Relaxed surfaces of WO3 (P21/c)

Miller indices refer to the conventional cell with roughly a = 3.9 Å, b = 7.3 Å, c = 18.4 Å, beta = 90.1°. A slab's termination, or an adsorbate's site, needn't be the most stable one. Unless it was free, the lattice is the bulk crystal's, which may come from another functional.

A (100) slab with H2O added as an adsorbate (2 H, 49 O and 16 W atoms), relaxed in r2SCAN+U with the first 28 atoms held:
67
Lattice="7.331 0 0 0 18.3885 0 0 0 22.7314" pbc="T T F"
O 1.831 4.635 5.989
O 3.743 7.772 5.954
O 1.824 13.83 5.99
O 7.241 16.965 5.954
W 3.784 7.745 7.637
W 7.2 16.939 7.638
W 1.794 4.685 7.669
W 1.861 13.88 7.67
O 5.037 6.36 7.933
O 5.948 15.554 7.935
O 6.135 0.118 7.989
O 1.304 2.762 7.959
O 3.689 4.173 8.025
O 7.278 5.014 7.979
O 2.363 6.448 7.967
O 4.85 9.312 7.988
O 2.35 11.956 7.959
O 7.297 13.367 8.027
O 3.708 14.208 7.981
O 1.291 15.642 7.968
O 1.199 0.005 8.064
O 6.024 2.779 8.129
O 2.455 9.199 8.066
O 4.962 11.973 8.128
W 0.116 1.459 8.505
W 5.463 4.537 8.459
W 3.538 10.653 8.505
W 5.523 13.731 8.46
O 3.811 7.667 10.006
O 7.141 16.883 9.989
O 1.8 4.561 10.053
O 1.847 13.775 10.093
O 0.141 1.516 10.226
O 5.465 4.623 10.178
O 3.53 10.682 10.226
O 5.524 13.818 10.178
W 3.783 7.717 11.728
W 7.189 16.927 11.71
W 1.797 4.643 11.771
W 1.862 13.866 11.821
O 1.285 15.635 12.049
O 2.361 6.401 12.108
O 0.024 5.012 12.205
O 2.469 9.056 12.248
O 4.864 9.17 12.176
O 4.963 11.921 12.234
O 2.289 11.982 12.198
O 0.022 13.359 12.223
O 3.663 14.212 12.163
O 1.178 18.268 12.227
O 6.113 18.385 12.176
O 6.028 2.738 12.264
O 1.372 2.825 12.296
O 3.614 4.168 12.252
O 4.974 6.42 12.276
O 6.014 15.619 12.272
W 5.525 13.685 12.527
W 0.116 1.438 12.595
W 5.459 4.498 12.563
W 3.527 10.635 12.561
O 5.497 4.547 14.244
O 5.474 13.716 14.221
O 1.852 13.883 14.179
O 0.084 1.411 14.28
O 3.536 10.686 14.254
H 1.133 13.366 14.564
H 2.667 13.575 14.598

A (100) slab with H2O added as an adsorbate (2 H, 49 O and 16 W atoms), relaxed in r2SCAN+U with the first 28 atoms held:
67
Lattice="7.331 0 0 0 18.3885 0 0 0 22.7314" pbc="T T F"
O 1.831 4.635 5.989
O 3.743 7.772 5.954
O 1.824 13.83 5.99
O 7.241 16.965 5.954
W 3.784 7.745 7.637
W 7.2 16.939 7.638
W 1.794 4.685 7.669
W 1.861 13.88 7.67
O 5.037 6.36 7.933
O 5.948 15.554 7.935
O 6.135 0.118 7.989
O 1.304 2.762 7.959
O 3.689 4.173 8.025
O 7.278 5.014 7.979
O 2.363 6.448 7.967
O 4.85 9.312 7.988
O 2.35 11.956 7.959
O 7.297 13.367 8.027
O 3.708 14.208 7.981
O 1.291 15.642 7.968
O 1.199 0.005 8.064
O 6.024 2.779 8.129
O 2.455 9.199 8.066
O 4.962 11.973 8.128
W 0.116 1.459 8.505
W 5.463 4.537 8.459
W 3.538 10.653 8.505
W 5.523 13.731 8.46
O 3.812 7.669 10.005
O 7.145 16.885 9.989
O 1.799 4.564 10.053
O 1.784 13.771 10.095
O 0.142 1.517 10.226
O 5.465 4.624 10.178
O 3.528 10.685 10.226
O 5.546 13.812 10.179
W 3.781 7.721 11.727
W 7.184 16.93 11.71
W 1.795 4.647 11.771
W 1.85 13.871 11.821
O 2.359 6.406 12.108
O 3.659 14.223 12.076
O 1.278 15.64 12.062
O 6.111 0.002 12.172
O 0.023 5.016 12.204
O 2.462 9.061 12.239
O 4.857 9.175 12.178
O 4.955 11.928 12.23
O 2.276 11.986 12.195
O 1.174 18.272 12.232
O 6.027 2.742 12.263
O 1.371 2.829 12.297
O 3.612 4.172 12.252
O 4.973 6.424 12.274
O 0.016 13.371 12.302
O 6.003 15.627 12.262
W 5.508 13.693 12.521
W 0.116 1.441 12.595
W 5.458 4.501 12.562
W 3.516 10.639 12.557
O 5.496 4.551 14.243
O 3.521 10.687 14.249
O 5.331 13.76 14.208
O 2.006 13.895 14.178
O 0.08 1.417 14.28
H 2.925 13.893 14.486
H 1.577 13.147 14.609

A (100) slab with H2O added as an adsorbate (2 H, 49 O and 16 W atoms), relaxed in r2SCAN+U with the first 28 atoms held:
67
Lattice="7.331 0 0 0 18.3885 0 0 0 22.7314" pbc="T T F"
O 1.831 4.635 5.989
O 3.743 7.772 5.954
O 1.824 13.83 5.99
O 7.241 16.965 5.954
W 3.784 7.745 7.637
W 7.2 16.939 7.638
W 1.794 4.685 7.669
W 1.861 13.88 7.67
O 5.037 6.36 7.933
O 5.948 15.554 7.935
O 6.135 0.118 7.989
O 1.304 2.762 7.959
O 3.689 4.173 8.025
O 7.278 5.014 7.979
O 2.363 6.448 7.967
O 4.85 9.312 7.988
O 2.35 11.956 7.959
O 7.297 13.367 8.027
O 3.708 14.208 7.981
O 1.291 15.642 7.968
O 1.199 0.005 8.064
O 6.024 2.779 8.129
O 2.455 9.199 8.066
O 4.962 11.973 8.128
W 0.116 1.459 8.505
W 5.463 4.537 8.459
W 3.538 10.653 8.505
W 5.523 13.731 8.46
O 1.799 4.523 10.023
O 3.79 7.687 10.044
O 7.175 16.871 10
O 1.857 13.76 10.054
O 0.141 1.513 10.227
O 5.473 4.594 10.178
O 3.511 10.741 10.226
O 5.521 13.818 10.179
W 1.806 4.633 11.741
W 7.205 16.927 11.721
W 3.793 7.728 11.774
W 1.859 13.855 11.772
O 2.354 6.378 12.041
O 4.873 9.222 12.106
O 1.296 15.61 12.105
O 3.624 4.155 12.225
O 0.034 4.987 12.18
O 5.024 6.393 12.157
O 2.454 9.118 12.159
O 3.632 14.224 12.205
O 1.193 18.257 12.237
O 6.127 18.376 12.172
O 6.038 2.727 12.297
O 1.388 2.808 12.304
O 2.284 12.039 12.315
O 4.954 11.951 12.263
O 0.044 13.376 12.254
O 6.015 15.625 12.271
W 5.465 4.499 12.527
W 3.532 10.637 12.54
W 0.135 1.437 12.607
W 5.528 13.709 12.562
O 3.696 7.643 14.134
O 5.479 4.642 14.212
O 3.584 10.501 14.237
O 5.491 13.755 14.244
O 0.105 1.396 14.291
H 4.424 7.151 14.531
H 3.677 8.522 14.551

A (100) slab with NH3 added as an adsorbate (3 H, 1 N, 48 O and 16 W atoms), relaxed in r2SCAN+U with the first 28 atoms held:
68
Lattice="7.331 0 0 0 18.3885 0 0 0 22.7314" pbc="T T F"
O 1.831 4.635 5.989
O 3.743 7.772 5.954
O 1.824 13.83 5.99
O 7.241 16.965 5.954
W 3.784 7.745 7.637
W 7.2 16.939 7.638
W 1.794 4.685 7.669
W 1.861 13.88 7.67
O 5.037 6.36 7.933
O 5.948 15.554 7.935
O 6.135 0.118 7.989
O 1.304 2.762 7.959
O 3.689 4.173 8.025
O 7.278 5.014 7.979
O 2.363 6.448 7.967
O 4.85 9.312 7.988
O 2.35 11.956 7.959
O 7.297 13.367 8.027
O 3.708 14.208 7.981
O 1.291 15.642 7.968
O 1.199 0.005 8.064
O 6.024 2.779 8.129
O 2.455 9.199 8.066
O 4.962 11.973 8.128
W 0.116 1.459 8.505
W 5.463 4.537 8.459
W 3.538 10.653 8.505
W 5.523 13.731 8.46
O 3.829 7.682 9.986
O 7.173 16.86 10.007
O 1.798 4.608 10.092
O 1.857 13.754 10.055
O 0.122 1.484 10.226
O 5.474 4.624 10.176
O 3.512 10.71 10.227
O 5.521 13.816 10.179
W 3.801 7.729 11.707
W 7.209 16.908 11.728
W 1.789 4.676 11.832
W 1.861 13.835 11.773
O 2.373 6.448 12.091
O 1.298 15.593 12.112
O 6.036 2.718 12.249
O 1.378 2.786 12.183
O 3.648 4.157 12.156
O 7.315 5.018 12.161
O 2.48 9.075 12.238
O 4.874 9.191 12.165
O 3.634 14.204 12.206
O 1.2 18.247 12.231
O 6.136 18.359 12.192
O 4.978 6.43 12.256
O 4.962 11.93 12.261
O 2.286 12.018 12.301
O 0.045 13.359 12.253
O 6.016 15.61 12.276
W 5.455 4.477 12.508
W 0.15 1.436 12.557
W 3.542 10.63 12.594
W 5.529 13.689 12.562
O 5.446 4.539 14.205
N 1.823 4.65 14.202
O 5.492 13.737 14.244
O 0.167 1.492 14.251
O 3.583 10.603 14.28
H 1.327 3.84 14.567
H 2.771 4.611 14.568
H 1.376 5.474 14.589

A (100) slab with NH3 added as an adsorbate (3 H, 1 N, 48 O and 16 W atoms), relaxed in r2SCAN+U with the first 28 atoms held:
68
Lattice="7.331 0 0 0 18.3885 0 0 0 22.7314" pbc="T T F"
O 1.831 4.635 5.989
O 3.743 7.772 5.954
O 1.824 13.83 5.99
O 7.241 16.965 5.954
W 3.784 7.745 7.637
W 7.2 16.939 7.638
W 1.794 4.685 7.669
W 1.861 13.88 7.67
O 5.037 6.36 7.933
O 5.948 15.554 7.935
O 6.135 0.118 7.989
O 1.304 2.762 7.959
O 3.689 4.173 8.025
O 7.278 5.014 7.979
O 2.363 6.448 7.967
O 4.85 9.312 7.988
O 2.35 11.956 7.959
O 7.297 13.367 8.027
O 3.708 14.208 7.981
O 1.291 15.642 7.968
O 1.199 0.005 8.064
O 6.024 2.779 8.129
O 2.455 9.199 8.066
O 4.962 11.973 8.128
W 0.116 1.459 8.505
W 5.463 4.537 8.459
W 3.538 10.653 8.505
W 5.523 13.731 8.46
O 1.8 4.58 10.047
O 3.816 7.68 9.999
O 1.854 13.723 10.016
O 7.214 16.893 10.062
O 0.14 1.542 10.226
O 5.464 4.63 10.177
O 3.515 10.71 10.228
O 5.505 13.776 10.179
W 3.783 7.736 11.72
W 1.843 13.822 11.733
W 1.796 4.672 11.764
W 7.178 16.93 11.802
O 6.107 0.027 12.148
O 2.361 6.424 12.105
O 1.3 15.561 12.065
O 5.939 15.58 12.121
O 6.032 2.764 12.245
O 3.612 4.191 12.248
O 0.025 5.039 12.198
O 2.459 9.065 12.231
O 4.856 9.188 12.179
O 0.023 13.342 12.211
O 3.612 14.177 12.183
O 1.199 18.324 12.178
O 1.379 2.855 12.297
O 4.975 6.438 12.27
O 4.938 11.922 12.306
O 2.258 12 12.301
W 0.131 1.46 12.545
W 5.517 13.697 12.516
W 5.459 4.518 12.554
W 3.514 10.631 12.608
O 0.08 1.387 14.241
O 5.5 4.558 14.237
O 5.526 13.856 14.202
N 7.321 16.774 14.174
O 3.534 10.59 14.294
H 0.957 16.635 14.446
H 6.78 15.992 14.532
H 7.006 17.622 14.638

A (100) slab (48 O and 16 W atoms), relaxed in r2SCAN+U with the first 28 atoms held:
64
Lattice="7.331 0 0 0 18.3885 0 0 0 22.7314" pbc="T T F"
O 1.831 4.635 5.989
O 3.743 7.772 5.954
O 1.824 13.83 5.99
O 7.241 16.965 5.954
W 3.784 7.745 7.637
W 7.2 16.939 7.638
W 1.794 4.685 7.669
W 1.861 13.88 7.67
O 5.037 6.36 7.933
O 5.948 15.554 7.935
O 6.135 0.118 7.989
O 1.304 2.762 7.959
O 3.689 4.173 8.025
O 7.278 5.014 7.979
O 2.363 6.448 7.967
O 4.85 9.312 7.988
O 2.35 11.956 7.959
O 7.297 13.367 8.027
O 3.708 14.208 7.981
O 1.291 15.642 7.968
O 1.199 0.005 8.064
O 6.024 2.779 8.129
O 2.455 9.199 8.066
O 4.962 11.973 8.128
W 0.116 1.459 8.505
W 5.463 4.537 8.459
W 3.538 10.653 8.505
W 5.523 13.731 8.46
O 3.81 7.67 10.003
O 7.178 16.866 10.004
O 1.8 4.56 10.052
O 1.855 13.753 10.053
O 0.143 1.511 10.227
O 5.465 4.622 10.177
O 3.512 10.706 10.227
O 5.52 13.815 10.179
W 3.782 7.723 11.725
W 7.206 16.917 11.726
W 1.798 4.644 11.771
W 1.858 13.838 11.771
O 2.359 6.403 12.101
O 1.296 15.597 12.102
O 0.024 5.008 12.205
O 2.47 9.063 12.24
O 4.865 9.176 12.167
O 3.632 14.203 12.205
O 1.186 18.258 12.24
O 6.122 18.37 12.167
O 6.029 2.734 12.264
O 1.372 2.822 12.295
O 3.612 4.168 12.251
O 4.97 6.42 12.271
O 4.957 11.928 12.264
O 2.283 12.016 12.296
O 0.042 13.362 12.251
O 6.016 15.614 12.271
W 0.119 1.436 12.593
W 5.46 4.498 12.562
W 3.537 10.63 12.593
W 5.527 13.691 12.561
O 5.497 4.547 14.242
O 5.489 13.741 14.241
O 0.081 1.409 14.276
O 3.575 10.603 14.276
